Relaxed point defects in Si18C20Al5N4P (Pm)

Each is one defect in a periodic cell, named by the atoms that it adds and removes. Nearby atoms may have rearranged, and its site needn't be the most stable one. Unless it was free, the lattice is the bulk crystal's, which may come from another functional.

One interstitial C atom (Al20C81N16P4Si72, charge +4), loosely relaxed in r2SCAN:
193
Lattice="10.6781 -6.1667 0.0023 10.6781 6.1667 0.0023 -0.0074 0 15.1273" pbc="T T T"
Si 10.667 0 0.004
C 2.838 -1.371 1.833
C 3.472 0.004 1.821
C 4.958 0.002 1.836
C 21.222 -0.001 1.847
C 2.836 1.376 1.836
C 8.035 -4.568 1.87
C 10.7 -3.11 1.892
C 16.081 -3.026 1.884
C 13.393 -1.676 1.874
C 8.02 -1.611 1.873
C 10.599 -0.001 1.874
C 15.918 0.001 1.87
C 8.019 1.611 1.873
C 13.393 1.675 1.875
C 16.08 3.027 1.884
C 10.698 3.108 1.893
C 8.036 4.569 1.87
Si 9.744 -4.623 2.477
Si 7.167 -3.108 2.492
Si 12.423 -3.062 2.52
Si 9.78 -1.537 2.476
Si 15.125 -1.52 2.488
Al 7.194 0 2.522
Al 12.457 -0.002 2.49
Al 17.788 0 2.499
Si 9.778 1.535 2.477
Si 15.125 1.521 2.489
Si 7.168 3.109 2.492
Si 12.418 3.053 2.523
Si 9.744 4.622 2.477
Si 4.55 -1.724 2.562
Al 1.547 -0.004 2.642
Si 4.553 1.726 2.563
N 9.793 -4.629 4.281
N 7.114 -3.089 4.302
N 12.459 -3.117 4.295
N 4.465 -1.567 4.298
N 9.789 -1.547 4.279
N 15.131 -1.544 4.286
N 9.788 1.545 4.279
N 15.13 1.542 4.286
N 4.466 1.566 4.299
N 7.114 3.088 4.302
N 12.458 3.114 4.296
N 9.793 4.627 4.281
N 1.78 -0.002 4.443
N 7.099 -0.001 4.383
N 12.478 -0.001 4.386
N 17.805 -0.001 4.398
Al 11.54 -4.632 5.029
Al 8.899 -3.088 4.972
Al 14.238 -3.056 5
Al 6.255 -1.547 5.011
Al 11.562 -1.518 4.978
Al 16.912 -1.52 4.987
Al 3.573 -0.001 4.996
Al 8.907 -0.002 4.977
Al 14.247 -0.001 4.987
Al 19.572 -0.001 4.983
Al 6.256 1.545 5.012
Al 11.561 1.513 4.98
Al 16.912 1.518 4.987
Al 8.898 3.086 4.972
Al 14.238 3.054 5
Al 11.54 4.63 5.03
C 11.535 -4.673 7.01
C 8.87 -3.086 6.951
C 14.207 -3.083 6.961
C 6.203 -1.496 6.999
C 11.541 -1.496 6.986
C 16.877 -1.494 6.994
C 3.637 0 6.988
C 8.969 -0.001 6.984
C 14.311 -0.001 6.992
C 19.65 -0.001 6.992
C 6.202 1.494 6.999
C 11.54 1.493 6.987
C 16.877 1.493 6.994
C 8.87 3.083 6.951
C 14.207 3.081 6.961
C 11.536 4.67 7.01
Si 8.016 -4.628 7.596
Si 10.636 -3.08 7.604
Si 15.981 -3.079 7.605
Si 2.677 -1.544 7.597
Si 8.022 -1.544 7.597
Si 13.354 -1.538 7.6
P 5.345 -0.002 7.585
P 10.677 -0.002 7.58
P 16.018 -0.001 7.588
Si 2.676 1.542 7.597
Si 8.022 1.541 7.597
Si 13.354 1.535 7.6
Si 10.635 3.077 7.604
Si 15.98 3.078 7.605
Si 8.016 4.625 7.596
P 10.671 6.165 7.594
C 5.336 -0.001 9.417
C 10.673 -0.002 9.423
C 16.012 -0.001 9.424
C 10.67 6.165 9.425
C 8.005 -4.625 9.481
C 10.665 -3.081 9.484
C 16.006 -3.083 9.485
C 8.008 -1.544 9.48
C 13.342 -1.542 9.483
C 2.666 1.541 9.479
C 8.007 1.541 9.48
C 13.342 1.54 9.483
C 10.665 3.078 9.484
C 16.006 3.081 9.485
C 8.005 4.622 9.481
C 13.344 4.623 9.481
Si 11.564 -4.614 10.083
Si 8.892 -3.085 10.108
Si 14.231 -3.081 10.1
Si 6.233 -1.554 10.082
Si 11.569 -1.552 10.094
Si 16.909 -1.55 10.094
Si 3.544 -0.001 10.083
Si 8.881 -0.001 10.096
Si 14.221 -0.001 10.099
Si 19.556 -0.001 10.101
Si 11.568 1.549 10.094
Si 16.909 1.548 10.094
Si 6.233 1.551 10.082
Si 8.892 3.083 10.108
Si 14.231 3.079 10.1
Si 11.565 4.612 10.083
C 11.555 -4.629 11.963
C 8.892 -3.083 11.983
C 14.228 -3.08 11.979
C 6.227 -1.537 11.964
C 11.559 -1.532 11.982
C 16.898 -1.536 11.974
C 3.562 -0.001 11.97
C 8.902 -0.001 11.984
C 14.236 -0.001 11.981
C 19.575 -0.001 11.981
C 6.227 1.535 11.964
C 11.559 1.531 11.982
C 16.898 1.534 11.974
C 8.892 3.081 11.983
C 14.228 3.078 11.979
C 11.555 4.627 11.963
Si 9.777 -4.624 12.597
Si 7.115 -3.089 12.59
Si 12.447 -3.084 12.577
Si 4.452 -1.554 12.557
Si 9.782 -1.546 12.609
Si 15.125 -1.539 12.599
Si 1.764 -0.001 12.56
Si 7.118 -0.001 12.591
Si 12.458 -0.001 12.619
Si 17.792 -0.001 12.613
Si 9.782 1.545 12.609
Si 15.125 1.538 12.599
Si 4.452 1.553 12.557
Si 7.115 3.088 12.59
Si 12.447 3.083 12.577
Si 9.777 4.622 12.597
C 9.782 -4.624 14.479
C 7.112 -3.086 14.473
C 12.446 -3.086 14.484
C 4.455 -1.557 14.46
C 9.784 -1.547 14.493
C 15.122 -1.544 14.483
C 1.765 -0.001 14.467
C 7.118 -0.001 14.518
C 12.459 0 14.524
C 17.789 -0.001 14.507
C 9.784 1.546 14.493
C 15.121 1.543 14.483
C 4.455 1.556 14.459
C 7.113 3.085 14.473
C 12.446 3.085 14.485
C 9.782 4.622 14.479
Si 2.672 -1.544 14.983
Si 5.321 0 14.982
Si 2.672 1.544 14.981
Si 8.004 -4.621 15.127
Si 10.665 -3.091 15.108
Si 16.033 -3.06 15.093
Si 8.01 -1.567 15.126
Si 13.355 -1.557 15.122
Si 16 0 15.125
Si 21.32 -0.001 15.104
Si 8.009 1.566 15.126
Si 13.354 1.557 15.122
Si 10.665 3.09 15.108
Si 16.032 3.059 15.094
Si 8.005 4.621 15.127

One interstitial C atom (Al20C81N16P4Si72, charge -2), loosely relaxed in r2SCAN:
193
Lattice="10.6781 -6.1667 0.0023 10.6781 6.1667 0.0023 -0.0074 0 15.1273" pbc="T T T"
Si 16.009 0.013 0.007
Si 8.017 1.561 0.003
Si 13.361 1.557 0.008
Si 8.014 4.622 0.008
C 13.394 -1.581 1.831
C 8.046 -4.544 1.856
C 13.38 -4.545 1.853
C 5.371 -3.066 1.886
C 10.711 -3.071 1.871
C 8.048 -1.593 1.864
C 5.261 0.016 1.861
C 10.604 0.011 1.861
C 15.944 0.02 1.869
C 21.275 0.008 1.855
C 8.046 1.62 1.87
C 13.39 1.623 1.87
C 5.367 3.098 1.888
C 10.708 3.092 1.895
C 8.041 4.57 1.872
C 13.384 4.574 1.862
Si 9.782 -4.613 2.444
Si 12.496 -3.047 2.429
Si 7.147 -3.07 2.464
Si 4.441 -1.527 2.455
Si 9.788 -1.536 2.453
Si 15.122 -1.523 2.453
Al 1.779 0.011 2.474
Al 7.124 0.013 2.483
Al 12.471 0.014 2.474
Al 17.807 0.018 2.486
Si 4.436 1.56 2.454
Si 9.784 1.553 2.461
Si 15.126 1.562 2.463
Si 7.14 3.095 2.471
Si 12.486 3.098 2.469
Si 9.78 4.634 2.458
N 12.487 -3.007 4.211
N 9.795 -4.616 4.251
N 7.121 -3.066 4.287
N 4.452 -1.523 4.267
N 9.801 -1.533 4.268
N 15.141 -1.515 4.261
N 4.445 1.562 4.267
N 9.795 1.554 4.276
N 15.142 1.571 4.277
N 7.109 3.095 4.295
N 12.455 3.102 4.289
N 9.786 4.627 4.269
N 1.774 0.01 4.382
N 7.133 0.016 4.39
N 12.483 0.031 4.374
N 17.82 0.019 4.391
Al 11.607 -4.555 4.879
Al 8.916 -3.08 4.949
Al 14.239 -3.054 4.958
Al 6.23 -1.513 4.957
Al 11.587 -1.501 4.955
Al 16.911 -1.507 4.962
Al 3.55 0.024 4.96
Al 8.911 0.007 4.96
Al 14.254 0.024 4.955
Al 19.6 0.007 4.972
Al 6.22 1.54 4.963
Al 11.576 1.546 4.961
Al 16.922 1.545 4.965
Al 8.895 3.091 4.958
Al 14.237 3.108 4.956
Al 11.554 4.648 4.971
C 11.762 -4.146 6.717
C 8.876 -3.073 6.93
C 14.311 -3.006 6.935
C 14.207 3.116 6.947
C 6.199 -1.48 6.974
C 16.885 -1.476 6.979
C 11.557 -1.355 6.965
C 19.612 -0.065 6.986
C 3.62 0.023 6.961
C 8.976 0.008 6.979
C 14.328 0.04 6.976
C 6.199 1.503 6.981
C 11.539 1.508 6.981
C 16.901 1.51 6.986
C 8.85 3.062 6.951
C 11.488 4.54 6.971
Si 13.375 -4.547 7.549
Si 10.685 -2.929 7.509
Si 8.061 -4.638 7.59
Si 16.009 -3.047 7.59
Si 2.625 -1.5 7.586
Si 8.018 -1.542 7.575
Si 13.38 -1.513 7.568
P 5.32 0.013 7.556
P 10.694 0.047 7.567
P 16.032 0.017 7.566
Si 8.003 1.53 7.582
Si 13.359 1.568 7.577
Si 10.628 3.022 7.584
Si 15.981 3.098 7.581
Si 7.981 4.607 7.582
P 10.558 5.88 7.735
C 11.507 -5.118 7.794
C 10.659 -3.023 9.409
C 5.332 -0.002 9.403
C 10.676 0.006 9.411
C 16.018 0.008 9.414
C 13.432 -4.568 9.462
C 5.328 -3.078 9.47
C 16.02 -3.072 9.479
C 8.001 -1.544 9.465
C 13.354 -1.526 9.466
C 7.996 1.53 9.472
C 18.699 1.527 9.483
C 13.343 1.554 9.471
C 10.657 3.027 9.479
C 7.966 4.595 9.477
C 13.317 4.638 9.482
C 10.545 5.934 9.561
Si 11.542 -4.7 9.714
Si 8.923 -3.083 10.075
Si 14.248 -3.067 10.108
Si 11.571 -1.555 10.07
Si 16.897 -1.556 10.092
Si 6.23 -1.542 10.075
Si 3.531 0.036 10.07
Si 8.884 -0.005 10.083
Si 14.224 0.011 10.083
Si 11.567 1.531 10.091
Si 6.222 1.552 10.079
Si 16.919 1.557 10.082
Si 8.884 3.069 10.1
Si 14.227 3.101 10.096
Si 19.513 -0.054 10.152
Si 11.546 4.541 10.151
C 11.552 -4.645 11.864
C 8.898 -3.081 11.958
C 14.237 -3.066 11.982
C 6.222 -1.529 11.958
C 11.564 -1.532 11.953
C 16.894 -1.528 11.973
C 3.56 0.008 11.958
C 8.901 0.001 11.966
C 14.243 0.009 11.968
C 19.549 -0.009 12.012
C 6.219 1.538 11.962
C 11.564 1.53 11.972
C 16.901 1.539 11.965
C 8.888 3.08 11.979
C 14.231 3.089 11.977
C 11.565 4.599 12.009
Si 12.434 -3.115 12.545
Si 9.81 -4.628 12.562
Si 7.121 -3.078 12.583
Si 4.441 -1.53 12.594
Si 9.791 -1.545 12.589
Si 15.121 -1.537 12.607
Si 1.76 0.02 12.567
Si 7.117 0.005 12.604
Si 12.457 -0.005 12.604
Si 17.785 0.004 12.631
Si 9.786 1.542 12.603
Si 4.438 1.552 12.593
Si 15.126 1.552 12.601
Si 7.107 3.087 12.596
Si 12.456 3.075 12.618
Si 9.781 4.62 12.615
C 12.448 -3.081 14.443
C 9.789 -4.617 14.457
C 7.114 -3.073 14.461
C 4.448 -1.534 14.472
C 9.788 -1.537 14.468
C 15.13 -1.531 14.477
C 1.775 0.007 14.475
C 7.118 0.009 14.493
C 12.458 0.008 14.489
C 17.787 0.007 14.511
C 9.787 1.55 14.479
C 4.448 1.553 14.471
C 15.127 1.554 14.478
C 7.109 3.09 14.472
C 12.454 3.081 14.486
C 9.783 4.622 14.488
Si 10.665 -6.158 15.113
Si 8.015 -4.605 15.118
Si 13.343 -4.609 15.113
Si 5.343 -3.071 15.108
Si 10.682 -3.081 15.094
Si 16.015 -3.074 15.113
Si 2.668 -1.54 15.119
Si 8.013 -1.544 15.124
Si 13.35 -1.546 15.104
Si 5.324 0.012 15.122
Si 10.667 0.004 15.121
Si 10.681 3.088 15.12

One interstitial C atom (Al20C81N16P4Si72, charge -4), relaxed in r2SCAN:
193
Lattice="10.6781 -6.1667 0.0023 10.6781 6.1667 0.0023 -0.0074 0 15.1273" pbc="T T T"
Si 10.671 -6.162 0.002
Si 8.018 -4.615 0.011
Si 8.018 -1.553 0.011
Si 5.326 0.003 0.006
Si 10.672 -0.006 0.002
Si 16.004 -0.004 0.008
Si 13.349 1.545 0.013
Si 8.013 1.55 0.021
Si 10.683 3.082 0.005
Si 8.012 4.614 0.02
Si 13.349 4.62 0.014
C 13.39 -4.578 1.788
C 10.684 -3.084 1.817
C 13.391 -1.59 1.788
C 8.045 -4.562 1.875
C 5.363 -3.084 1.888
C 8.044 -1.605 1.874
C 5.256 0.004 1.869
C 10.597 -0.002 1.863
C 15.934 -0.005 1.871
C 21.275 0.002 1.866
C 8.039 1.608 1.882
C 13.372 1.599 1.879
C 5.36 3.083 1.888
C 10.701 3.083 1.904
C 8.039 4.558 1.882
C 13.372 4.567 1.88
Si 12.482 -3.084 2.327
Si 9.795 -4.611 2.477
Si 7.143 -3.084 2.479
Si 9.795 -1.556 2.477
Si 15.095 -1.552 2.474
Si 4.435 -1.539 2.468
Al 1.779 0.03 2.511
Al 7.118 -0.002 2.506
Al 12.457 -0.032 2.512
Al 17.796 0.001 2.508
Si 9.78 1.537 2.478
Si 15.113 1.538 2.47
Si 4.417 1.551 2.472
Si 7.13 3.083 2.487
Si 12.477 3.083 2.49
Si 9.78 4.628 2.478
N 12.455 -3.083 4.002
N 9.805 -4.617 4.277
N 7.11 -3.084 4.294
N 9.804 -1.55 4.276
N 15.107 -1.554 4.273
N 4.449 -1.546 4.275
N 9.787 1.542 4.286
N 15.127 1.543 4.277
N 4.428 1.552 4.271
N 7.104 3.082 4.305
N 12.441 3.082 4.307
N 9.787 4.623 4.286
N 1.782 0.023 4.401
N 7.128 0.007 4.406
N 12.46 -0.024 4.403
N 17.806 -0.008 4.408
Al 8.927 -3.084 4.959
Al 6.229 -1.526 4.971
Al 16.871 -1.54 4.988
Al 3.549 0.023 4.966
Al 8.923 -0.019 4.987
Al 14.227 -0.025 4.967
Al 19.601 0.017 4.99
Al 6.192 1.538 4.986
Al 11.565 1.496 4.992
Al 16.907 1.524 4.973
Al 8.891 3.083 4.975
Al 14.229 3.082 4.961
Al 11.566 4.669 4.992
Al 11.636 -4.516 5.079
Al 14.085 -3.084 5.062
Al 11.635 -1.651 5.078
C 12.414 -3.081 6.331
C 8.889 -3.084 6.929
C 6.201 -1.494 6.99
C 16.926 -1.476 7.005
C 19.61 -0.05 7.007
C 3.621 0.015 6.965
C 8.931 0.048 7.004
C 14.3 -0.018 6.967
C 6.249 1.475 7.003
C 16.879 1.493 6.992
C 11.509 1.558 7.008
C 8.858 3.082 6.969
C 14.202 3.081 6.952
C 11.51 4.606 7.008
C 11.403 -4.933 7.094
C 14.534 -3.086 7.05
C 11.401 -1.236 7.092
Si 13.286 -4.494 7.431
Si 10.797 -3.085 7.421
Si 13.285 -1.677 7.431
Si 8.045 -4.628 7.57
Si 2.657 -1.522 7.569
Si 8.045 -1.54 7.57
Si 18.685 -1.539 7.597
P 5.327 0.019 7.56
P 16.005 -0.02 7.562
P 10.612 0.117 7.626
Si 8.007 1.536 7.595
Si 13.335 1.518 7.572
Si 10.634 3.082 7.598
Si 15.976 3.082 7.578
P 10.614 6.047 7.626
Si 5.463 3.082 7.653
C 13.335 -4.61 9.414
C 10.681 -3.085 9.411
C 13.335 -1.561 9.414
C 5.334 0.006 9.415
C 16.012 -0.009 9.417
C 8.009 -1.538 9.473
C 10.639 0.056 9.467
C 8.002 1.546 9.493
C 13.332 1.539 9.474
C 18.688 1.535 9.475
C 5.383 3.082 9.532
C 10.656 3.082 9.495
C 16.004 3.082 9.477
C 8.002 4.618 9.492
C 13.332 4.625 9.474
C 10.638 6.107 9.467
Si 11.564 -4.619 10.014
Si 14.231 -3.085 10.035
Si 11.564 -1.551 10.013
Si 3.523 0.029 10.043
Si 14.201 -0.032 10.044
Si 8.927 -3.084 10.054
Si 16.918 -1.552 10.11
Si 6.232 -1.546 10.074
Si 8.876 0.011 10.109
Si 19.554 -0.013 10.112
Si 6.24 1.55 10.107
Si 16.91 1.544 10.076
Si 11.556 1.559 10.106
Si 8.888 3.082 10.114
Si 14.223 3.082 10.09
Si 11.556 4.604 10.105
C 11.555 -4.638 11.931
C 14.233 -3.084 11.944
C 11.555 -1.531 11.93
C 3.556 0.003 11.946
C 14.233 -0.006 11.948
C 8.895 -3.084 11.954
C 6.219 -1.534 11.964
C 16.904 -1.528 11.986
C 8.888 0.002 11.988
C 19.567 -0.004 11.991
C 6.226 1.526 11.983
C 11.56 1.545 11.983
C 16.898 1.532 11.967
C 8.888 3.082 11.994
C 14.225 3.082 11.976
C 11.559 4.62 11.983
Si 9.787 -4.625 12.584
Si 7.117 -3.084 12.586
Si 12.447 -3.085 12.552
Si 4.438 -1.538 12.592
Si 9.788 -1.543 12.584
Si 15.119 -1.549 12.584
Si 1.771 0.003 12.587
Si 7.114 -0.003 12.625
Si 12.449 -0.005 12.588
Si 17.792 0.001 12.628
Si 4.441 1.547 12.581
Si 9.782 1.542 12.617
Si 15.116 1.535 12.594
Si 7.108 3.082 12.609
Si 12.449 3.082 12.615
Si 9.782 4.622 12.617
C 12.446 -3.085 14.43
C 9.779 -4.628 14.458
C 7.11 -3.084 14.467
C 4.441 -1.542 14.474
C 9.78 -1.54 14.458
C 15.129 -1.544 14.455
C 1.772 -0.006 14.471
C 7.112 -0.003 14.509
C 12.45 0.004 14.472
C 17.791 0.001 14.512
C 4.451 1.542 14.452
C 9.782 1.544 14.491
C 15.119 1.54 14.476
C 7.108 3.082 14.484
C 12.448 3.082 14.488
C 9.782 4.621 14.491
Si 5.335 -3.084 15.113
Si 10.666 -3.084 15.079
Si 13.352 -1.543 15.088
Si 2.674 1.542 15.086
Si 5.33 3.082 15.115

One interstitial C atom (Al20C81N16P4Si72, charge +3, atomic moments summing to 0.5 μB), loosely relaxed in r2SCAN:
193
Lattice="10.6781 -6.1667 0.0023 10.6781 6.1667 0.0023 -0.0074 0 15.1273" pbc="T T T"
Si 8.014 -4.62 0.001
Si 10.668 -0.001 0.004
Si 8.014 4.619 0.001
C 2.817 -1.43 1.82
C 3.464 0 1.826
C 5.007 -0.001 1.821
C 2.816 1.43 1.82
C 8.038 -4.568 1.872
C 10.706 -3.109 1.896
C 16.077 -3.035 1.887
C 13.389 -1.678 1.876
C 8.017 -1.604 1.876
C 10.599 -0.001 1.872
C 15.918 0 1.871
C 21.236 0 1.854
C 8.017 1.604 1.875
C 13.389 1.677 1.876
C 16.077 3.035 1.887
C 10.705 3.109 1.895
C 8.037 4.567 1.872
Si 9.751 -4.622 2.474
Si 7.165 -3.104 2.488
Si 12.445 -3.098 2.519
Si 9.779 -1.538 2.472
Si 15.122 -1.527 2.483
Al 7.145 0 2.517
Al 12.46 -0.001 2.484
Al 17.788 0 2.497
Si 9.779 1.537 2.472
Si 15.122 1.526 2.483
Si 7.165 3.103 2.488
Si 12.444 3.097 2.518
Si 9.751 4.621 2.474
Si 4.54 -1.703 2.555
Al 1.58 -0.001 2.633
Si 4.54 1.702 2.555
N 9.791 -4.627 4.283
N 7.113 -3.088 4.303
N 12.454 -3.111 4.307
N 4.463 -1.565 4.296
N 9.788 -1.547 4.279
N 15.13 -1.544 4.286
N 9.788 1.545 4.278
N 15.13 1.543 4.286
N 4.463 1.564 4.296
N 7.114 3.087 4.303
N 12.453 3.11 4.306
N 9.791 4.626 4.283
N 1.778 -0.001 4.442
N 7.103 0 4.389
N 12.476 -0.001 4.385
N 17.804 -0.001 4.399
Al 11.542 -4.631 5.025
Al 8.898 -3.086 4.969
Al 14.234 -3.059 4.995
Al 6.252 -1.543 5.007
Al 11.563 -1.519 4.973
Al 16.91 -1.522 4.983
Al 3.572 -0.001 4.982
Al 8.905 -0.001 4.971
Al 14.245 -0.001 4.981
Al 19.573 -0.001 4.98
Al 6.252 1.542 5.007
Al 11.563 1.518 4.972
Al 16.91 1.52 4.983
Al 8.898 3.084 4.969
Al 14.234 3.057 4.995
Al 11.542 4.629 5.025
C 11.536 -4.674 7.009
C 8.87 -3.084 6.951
C 14.208 -3.082 6.959
C 6.2 -1.495 6.999
C 11.539 -1.496 6.985
C 16.878 -1.494 6.994
C 3.636 -0.001 6.982
C 8.969 -0.001 6.983
C 14.31 -0.001 6.989
C 19.648 -0.001 6.991
C 6.201 1.494 6.998
C 11.539 1.495 6.985
C 16.878 1.492 6.994
C 8.871 3.082 6.951
C 14.208 3.081 6.959
C 11.535 4.673 7.009
Si 8.017 -4.626 7.595
Si 10.637 -3.081 7.603
Si 15.98 -3.08 7.604
Si 2.677 -1.544 7.595
Si 8.02 -1.542 7.596
Si 13.353 -1.538 7.597
P 5.342 0 7.584
P 10.678 -0.001 7.577
P 16.016 -0.001 7.585
P 21.348 -0.001 7.596
Si 2.678 1.541 7.595
Si 8.021 1.54 7.596
Si 13.354 1.536 7.597
Si 10.637 3.079 7.603
Si 15.981 3.077 7.604
Si 8.016 4.624 7.595
C 5.335 -0.001 9.418
C 10.673 -0.002 9.419
C 16.012 -0.001 9.423
C 10.67 6.165 9.425
C 8.005 -4.624 9.481
C 10.666 -3.082 9.484
C 16.006 -3.083 9.484
C 8.007 -1.544 9.479
C 13.341 -1.542 9.481
C 2.666 1.541 9.476
C 8.007 1.541 9.48
C 13.341 1.54 9.481
C 10.666 3.079 9.484
C 16.006 3.081 9.484
C 8.005 4.622 9.481
C 13.344 4.622 9.478
Si 11.566 -4.615 10.087
Si 8.893 -3.084 10.109
Si 14.231 -3.082 10.102
Si 6.233 -1.553 10.085
Si 11.567 -1.55 10.095
Si 16.908 -1.55 10.095
Si 3.543 -0.001 10.086
Si 8.882 -0.001 10.098
Si 14.22 -0.001 10.099
Si 19.556 -0.001 10.101
Si 11.568 1.547 10.094
Si 16.908 1.548 10.095
Si 6.233 1.551 10.085
Si 8.893 3.082 10.109
Si 14.231 3.08 10.102
Si 11.566 4.613 10.087
C 11.556 -4.63 11.965
C 8.892 -3.084 11.984
C 14.229 -3.08 11.977
C 6.226 -1.537 11.964
C 11.559 -1.533 11.978
C 16.899 -1.535 11.974
C 3.562 -0.001 11.967
C 8.901 -0.001 11.983
C 14.238 -0.001 11.979
C 19.575 -0.001 11.98
C 6.226 1.535 11.964
C 11.559 1.531 11.977
C 16.899 1.533 11.974
C 8.892 3.082 11.984
C 14.229 3.078 11.977
C 11.556 4.628 11.965
Si 9.78 -4.625 12.601
Si 7.114 -3.088 12.594
Si 12.448 -3.083 12.583
Si 4.45 -1.552 12.569
Si 9.783 -1.546 12.609
Si 15.124 -1.541 12.602
Si 1.769 -0.001 12.575
Si 7.117 -0.001 12.598
Si 12.458 -0.001 12.618
Si 17.792 -0.001 12.616
Si 9.783 1.544 12.609
Si 15.124 1.539 12.602
Si 4.45 1.55 12.569
Si 7.114 3.086 12.594
Si 12.448 3.081 12.583
Si 9.779 4.623 12.601
C 9.783 -4.624 14.482
C 7.113 -3.086 14.474
C 12.445 -3.084 14.473
C 4.454 -1.556 14.458
C 9.784 -1.547 14.492
C 15.123 -1.545 14.484
C 1.769 -0.001 14.475
C 7.116 -0.001 14.51
C 12.459 -0.001 14.521
C 17.79 -0.001 14.509
C 9.784 1.546 14.492
C 15.123 1.543 14.484
C 4.455 1.555 14.458
C 7.113 3.085 14.474
C 12.445 3.082 14.473
C 9.783 4.623 14.481
Si 13.352 -4.616 15.022
Si 5.318 -0.001 15.02
Si 13.352 4.615 15.022
Si 10.672 -3.09 15.109
Si 16.028 -3.068 15.095
Si 8.007 -1.56 15.127
Si 13.351 -1.562 15.123
Si 15.999 -0.001 15.127
Si 21.329 -0.001 15.108
Si 8.007 1.559 15.127
Si 13.351 1.56 15.123
Si 10.672 3.089 15.109
Si 16.028 3.067 15.096
